Relaxed surfaces of MnSn2CoTh (P4/nmm)

Miller indices refer to the conventional cell with roughly a = 4.4 Å, c = 10.5 Å. A slab's termination, or an adsorbate's site, needn't be the most stable one. Unless it was free, the lattice is the bulk crystal's, which may come from another functional.

A (113) slab (10 Co, 10 Mn, 20 Sn and 10 Th atoms, net moment 1.4 μB), relaxed in r2SCAN with the first 18 atoms held:
50
Lattice="6.1721 0 0 3.086 14.4326 0 0 0 26.8034" pbc="T T F"
Sn 6.172 8.803 11.697
Mn 1.543 6.514 11.794
Mn 4.629 6.514 11.794
Sn 6.172 4.225 11.891
Th 3.086 9.818 12.545
Co 3.086 0.331 12.658
Sn 4.629 12.741 12.978
Sn 7.715 12.741 12.978
Co 6.172 10.717 13.297
Th 6.172 1.231 13.41
Sn 3.086 6.824 14.064
Mn 1.543 4.534 14.161
Mn 4.629 4.534 14.161
Sn 3.086 2.245 14.259
Th 6.172 7.838 14.912
Co 3.086 12.784 15.026
Sn 4.629 10.761 15.345
Sn 7.715 10.761 15.345
Sn 1.417 1.864 7.601
Sn 4.553 2.189 7.984
Th 9.056 13.547 8.083
Co 6.307 14.35 8.477
Co 2.577 3.772 8.75
Th 6.198 4.905 8.813
Sn 3.088 10.589 9.228
Sn 3.109 6.19 9.342
Mn 4.744 8.393 9.384
Mn 7.627 8.388 9.412
Co 6.415 2.469 10.014
Th 6.194 11.792 10.166
Sn 1.589 0.302 10.534
Sn 4.669 0.429 10.635
Co 3.061 12.693 10.796
Th 3.048 3.287 11.075
Th 6.203 13.744 15.753
Co 2.895 8.624 15.884
Sn 6.154 4.861 16.511
Sn 6.201 0.419 16.565
Mn 1.642 2.687 16.578
Mn 4.54 2.656 16.569
Th 3.064 5.99 17.192
Co 6.608 7.258 17.201
Co 6.181 10.925 17.494
Sn 4.664 8.834 17.935
Th 3.184 11.971 18
Sn 7.914 9.062 18.322
Mn 1.717 0.797 18.726
Mn 4.506 0.806 18.721
Sn 3.112 3.175 18.905
Sn 6.234 12.895 19.075

A (103) slab (8 Co, 8 Mn, 16 Sn and 8 Th atoms), relaxed in r2SCAN:
40
Lattice="4.3643 0 0 0 17.1468 0 0 0 25.4833" pbc="T T F"
Sn 1.091 1.16 7.566
Sn 3.273 6.629 7.888
Co 1.091 15.492 7.94
Mn 3.273 9.32 8.106
Th 1.091 4.273 8.6
Co 3.273 2.106 8.79
Sn 1.091 10.719 8.925
Th 3.273 13.176 8.931
Sn 3.273 16.583 8.881
Mn 1.091 7.865 9.191
Sn 1.091 14.927 10.597
Mn 3.273 6.349 10.682
Sn 3.273 3.544 10.886
Co 1.091 12.371 10.944
Th 1.091 0.993 11.104
Co 3.273 15.89 11.395
Th 3.273 9.964 11.453
Mn 1.091 4.76 11.987
Sn 1.091 7.503 11.984
Sn 3.273 13.312 12.112
Sn 1.091 11.47 13.377
Sn 3.273 0.136 13.505
Mn 3.273 2.879 13.502
Th 1.091 14.821 14.034
Co 1.091 8.892 14.096
Th 3.273 6.644 14.384
Co 3.273 12.411 14.545
Sn 1.091 4.094 14.603
Mn 1.091 1.289 14.807
Sn 3.273 9.856 14.893
Mn 3.273 16.92 16.297
Sn 1.091 8.199 16.61
Th 1.091 11.607 16.558
Sn 3.273 14.065 16.562
Co 1.091 5.529 16.702
Th 3.273 3.365 16.889
Mn 1.091 15.464 17.381
Sn 1.091 1.008 17.601
Co 3.273 9.291 17.55
Sn 3.273 6.476 17.926
